Relaxed structures: Fm-3m Ag(111) on P42/nmc HfO2(100)

10 cells of Ag(111) on 4 of HfO2(100), with [1-21] along [001]; the film is strained by +3.0% and −1.2% in the plane and −0.5% along its normal. The learned potential PET-MAD placed the film on the substrate, for up to three pairs of terminations. DFT then relaxed up to 6 Å on each side of the interface, with the rest of the substrate held and the rest of the film rigid, and the same atoms of each slab alone.

The interface (Ag50Hf44O88), relaxed in r2SCAN+rVV10:
182
Lattice="0 5.1523 0 -14.2569 0 0 0 0 43.2" pbc="T T F"
O -12.475 0.911 6.657
O -8.911 0.911 6.657
O -5.346 0.911 6.657
O -1.782 0.911 6.657
O -12.476 3.343 6.723
O -8.912 3.343 6.723
O -5.348 3.343 6.723
O -1.783 3.343 6.723
Hf -10.693 2.046 6.997
Hf -7.129 2.046 6.997
Hf -3.565 2.046 6.997
Hf -0.001 2.046 6.997
Hf -12.475 4.676 8.262
Hf -8.91 4.676 8.262
Hf -5.346 4.676 8.262
Hf -1.782 4.676 8.262
O -10.692 0.693 8.509
O -7.127 0.693 8.509
O -3.563 0.693 8.509
O 0.001 0.693 8.509
O -10.694 3.313 8.556
O -7.129 3.313 8.556
O -3.565 3.313 8.556
O -0.001 3.313 8.556
O -12.476 4.135 10.322
O -8.912 4.135 10.322
O -5.348 4.135 10.322
O -1.784 4.135 10.322
O -12.474 1.568 10.479
O -8.91 1.568 10.479
O -5.346 1.568 10.479
O -1.782 1.568 10.479
Hf -14.255 2.522 10.489
Hf -10.691 2.522 10.489
Hf -7.126 2.522 10.489
Hf -3.562 2.522 10.489
Hf -12.475 0 12.162
Hf -8.911 0 12.162
Hf -5.346 0 12.162
Hf -1.782 0 12.162
O -10.693 1.038 12.162
O -7.128 1.038 12.162
O -3.564 1.038 12.162
O 0 1.038 12.162
O -10.693 3.615 12.162
O -7.128 3.615 12.162
O -3.564 3.615 12.162
O 0 3.615 12.162
O -12.475 1.538 13.944
O -8.911 1.538 13.944
O -5.346 1.538 13.944
O -1.782 1.538 13.944
Hf -10.693 2.576 13.944
Hf -7.128 2.576 13.944
Hf -3.564 2.576 13.944
Hf 0 2.576 13.944
O -12.475 4.114 13.944
O -8.911 4.114 13.944
O -5.346 4.114 13.944
O -1.782 4.114 13.944
Hf -12.475 0 15.726
Hf -8.911 0 15.726
Hf -5.346 0 15.726
Hf -1.782 0 15.726
O -10.693 1.038 15.726
O -7.128 1.038 15.726
O -3.564 1.038 15.726
O 0 1.038 15.726
O -10.693 3.615 15.726
O -7.128 3.615 15.726
O -3.564 3.615 15.726
O 0 3.615 15.726
O -12.475 1.538 17.508
O -8.911 1.538 17.508
O -5.346 1.538 17.508
O -1.782 1.538 17.508
Hf -10.693 2.576 17.508
Hf -7.128 2.576 17.508
Hf -3.564 2.576 17.508
Hf 0 2.576 17.508
O -12.475 4.114 17.508
O -8.911 4.114 17.508
O -5.346 4.114 17.508
O -1.782 4.114 17.508
Hf -12.475 0 19.29
Hf -8.911 0 19.29
Hf -5.346 0 19.29
Hf -1.782 0 19.29
O -10.693 1.038 19.29
O -7.128 1.038 19.29
O -3.564 1.038 19.29
O 0 1.038 19.29
O -10.693 3.615 19.29
O -7.128 3.615 19.29
O -3.564 3.615 19.29
O 0 3.615 19.29
O -12.475 1.565 20.992
O -8.91 1.564 20.988
O -5.346 1.565 20.991
O -1.782 1.562 21.001
Hf -10.693 2.525 20.986
Hf -7.127 2.525 20.986
Hf -3.563 2.528 20.985
Hf 0 2.528 20.986
O -12.477 4.134 21.112
O -8.911 4.128 21.114
O -5.345 4.133 21.112
O -1.782 4.134 21.108
O -14.248 0.793 22.911
O -10.686 0.791 22.905
O -7.135 0.791 22.905
O -3.574 0.792 22.911
O -10.707 3.406 22.886
O -7.115 3.406 22.887
O -3.555 3.409 22.881
O -0.009 3.409 22.881
Hf -12.474 4.782 23.117
Hf -8.911 4.779 23.111
Hf -5.347 4.782 23.117
Hf -1.782 4.788 23.113
Hf -10.689 2.157 24.469
Hf -7.133 2.156 24.47
Hf -3.565 2.158 24.467
Hf 0.001 2.157 24.467
O -12.46 1.018 24.73
O -8.91 1.015 24.731
O -5.362 1.018 24.73
O -1.782 1.019 24.717
O -12.496 3.481 24.705
O -8.912 3.477 24.687
O -5.324 3.48 24.705
O -1.782 3.482 24.704
Ag -1.769 3.55 27.137
Ag -11.753 0.968 27.204
Ag -8.898 0.963 27.174
Ag -6.042 0.968 27.201
Ag -13.168 3.55 27.165
Ag -4.627 3.55 27.167
Ag -3.193 0.978 27.286
Ag -0.345 0.978 27.288
Ag -10.32 3.541 27.254
Ag -7.475 3.54 27.256
Ag -13.17 1.875 29.535
Ag -10.323 1.854 29.515
Ag -7.472 1.853 29.514
Ag -4.625 1.875 29.534
Ag -11.757 4.449 29.524
Ag -3.192 4.421 29.503
Ag -0.346 4.42 29.503
Ag -8.898 4.455 29.541
Ag -6.038 4.45 29.525
Ag -1.769 1.875 29.555
Ag -13.175 0.194 31.849
Ag -10.323 0.194 31.849
Ag -7.472 0.194 31.849
Ag -4.62 0.194 31.849
Ag -1.769 0.194 31.849
Ag -11.749 2.771 31.849
Ag -8.897 2.771 31.849
Ag -6.046 2.771 31.849
Ag -3.195 2.771 31.849
Ag -0.343 2.771 31.849
Ag -11.748 1.099 34.172
Ag -8.896 1.099 34.172
Ag -6.045 1.099 34.172
Ag -3.193 1.099 34.172
Ag -0.342 1.099 34.172
Ag -13.173 3.676 34.172
Ag -10.322 3.676 34.172
Ag -7.47 3.676 34.172
Ag -4.619 3.676 34.172
Ag -1.768 3.676 34.172
Ag -13.173 2.003 36.512
Ag -10.322 2.003 36.512
Ag -7.471 2.003 36.512
Ag -4.619 2.003 36.512
Ag -1.768 2.003 36.512
Ag -11.748 4.579 36.512
Ag -8.896 4.579 36.512
Ag -6.045 4.579 36.512
Ag -3.194 4.579 36.512
Ag -0.342 4.579 36.512

The strained slab of Fm-3m Ag(111) alone (Ag50), relaxed in r2SCAN+rVV10:
50
Lattice="0 5.1523 0 -14.2569 0 0 0 0 22.4" pbc="T T F"
Ag -11.749 0.963 6.535
Ag -8.899 0.961 6.535
Ag -6.047 0.965 6.535
Ag -3.196 0.963 6.536
Ag -0.344 0.966 6.537
Ag -13.176 3.54 6.536
Ag -10.325 3.538 6.536
Ag -7.474 3.539 6.536
Ag -4.622 3.54 6.536
Ag -1.771 3.541 6.538
Ag -13.174 1.867 8.877
Ag -10.324 1.866 8.876
Ag -7.474 1.866 8.876
Ag -4.624 1.869 8.877
Ag -1.771 1.869 8.877
Ag -11.751 4.444 8.877
Ag -8.899 4.444 8.878
Ag -6.047 4.445 8.877
Ag -3.195 4.441 8.877
Ag -0.346 4.44 8.877
Ag -13.178 0.2 11.203
Ag -10.326 0.2 11.203
Ag -7.475 0.2 11.203
Ag -4.623 0.2 11.203
Ag -1.772 0.2 11.203
Ag -11.752 2.776 11.203
Ag -8.9 2.776 11.203
Ag -6.049 2.776 11.203
Ag -3.198 2.776 11.203
Ag -0.346 2.776 11.203
Ag -11.751 1.105 13.526
Ag -8.899 1.105 13.526
Ag -6.048 1.105 13.526
Ag -3.196 1.105 13.526
Ag -0.345 1.105 13.526
Ag -13.176 3.681 13.526
Ag -10.325 3.681 13.526
Ag -7.473 3.681 13.526
Ag -4.622 3.681 13.526
Ag -1.771 3.681 13.526
Ag -13.176 2.009 15.865
Ag -10.325 2.009 15.865
Ag -7.474 2.009 15.865
Ag -4.622 2.009 15.865
Ag -1.771 2.009 15.865
Ag -11.751 4.585 15.865
Ag -8.899 4.585 15.865
Ag -6.048 4.585 15.865
Ag -3.197 4.585 15.865
Ag -0.345 4.585 15.865
